Relaxed structures: Pm-3m KTaO3(110) on Fd-3m Si(110)

1 cell of KTaO3(110) on 1 of Si(110), with [001] along [1-10]; the film is strained by −3.6% and −3.6% in the plane and +2.5% along its normal. The learned potential PET-MAD placed the film on the substrate, for up to three pairs of terminations. DFT then relaxed up to 6 Å on each side of the interface, with the rest of the substrate held and the rest of the film rigid, and the same atoms of each slab alone.

The interface (2 H, 7 K, 21 O, 24 Si and 7 Ta atoms), relaxed in r2SCAN+rVV10:
61
Lattice="3.8403 0 0 0 5.431 0 0 0 57.6" pbc="T T F"
H 0.008 2.223 6.887
H 1.932 4.58 6.886
Si 1.927 0.02 8.102
Si 0.008 1.355 8.103
Si 0.006 2.723 10.003
Si 1.927 4.077 10.001
Si 1.922 0.004 11.917
Si 0.004 1.359 11.915
Si 0 2.716 13.83
Si 1.92 4.073 13.83
Si 1.92 0 15.75
Si 0 1.358 15.75
Si 0 2.716 17.67
Si 1.92 4.073 17.67
Si 1.92 0 19.59
Si 0 1.358 19.59
Si 0 2.716 21.51
Si 1.92 4.073 21.51
Si 1.92 0 23.431
Si 0 1.358 23.431
Si 1.884 4.053 25.345
Si 3.803 2.694 25.375
Si 3.775 1.336 27.314
Si 1.843 5.414 27.255
Si 1.923 3.992 29.117
Si 3.7 2.548 29.325
O 2.402 4.992 30.435
Ta 2.713 0.872 31.792
O 0.811 1.034 31.893
K 0.774 3.673 32.003
O 2.695 2.343 33.217
O 2.765 5.055 33.275
K 0.799 0.924 34.697
Ta 2.711 3.613 34.71
O 0.796 3.667 34.718
O 2.721 2.277 36.134
O 2.711 4.996 36.15
O 0.795 0.908 37.588
Ta 2.715 0.908 37.588
K 0.795 3.623 37.588
O 2.715 2.264 39.033
O 2.715 4.981 39.029
K 0.795 0.907 40.474
O 0.795 3.623 40.474
Ta 2.715 3.624 40.474
O 2.715 2.265 41.915
O 2.715 4.98 41.918
O 0.795 0.908 43.359
Ta 2.715 0.908 43.359
K 0.795 3.623 43.359
O 2.715 2.264 44.804
O 2.715 4.981 44.8
K 0.795 0.904 46.216
Ta 2.712 3.56 46.249
O 0.794 3.689 46.193
O 2.715 2.366 47.726
O 2.716 5.023 47.685
Ta 2.715 0.804 49.049
O 0.795 1.247 49.245
K 0.798 3.64 50.405
O 2.717 5.256 50.59

The strained slab of Pm-3m KTaO3(110) alone (7 K, 21 O and 7 Ta atoms), relaxed in r2SCAN+rVV10:
35
Lattice="3.8403 0 0 0 5.431 0 0 0 33.6" pbc="T T F"
O 2.575 5.162 6.701
K 0.655 3.562 6.859
O 0.655 1.176 8.02
Ta 2.575 0.72 8.235
O 2.575 2.297 9.529
O 2.575 4.948 9.607
Ta 2.575 3.471 11.025
K 0.655 0.814 11.051
O 0.655 3.589 11.075
O 2.575 2.164 12.454
O 2.575 4.903 12.467
O 0.655 0.784 13.911
Ta 2.575 0.785 13.911
K 0.655 3.499 13.911
O 2.575 2.141 15.356
O 2.575 4.857 15.352
K 0.655 0.784 16.796
O 0.655 3.5 16.796
Ta 2.575 3.5 16.796
O 2.575 2.142 18.237
O 2.575 4.856 18.241
O 0.655 0.784 19.682
Ta 2.575 0.785 19.681
K 0.655 3.499 19.682
O 2.575 2.141 21.126
O 2.575 4.857 21.123
K 0.655 0.781 22.538
O 0.654 3.566 22.516
Ta 2.571 3.437 22.572
O 2.575 2.243 24.049
O 2.575 4.9 24.008
Ta 2.574 0.68 25.371
O 0.655 1.123 25.568
K 0.657 3.516 26.728
O 2.577 5.132 26.913
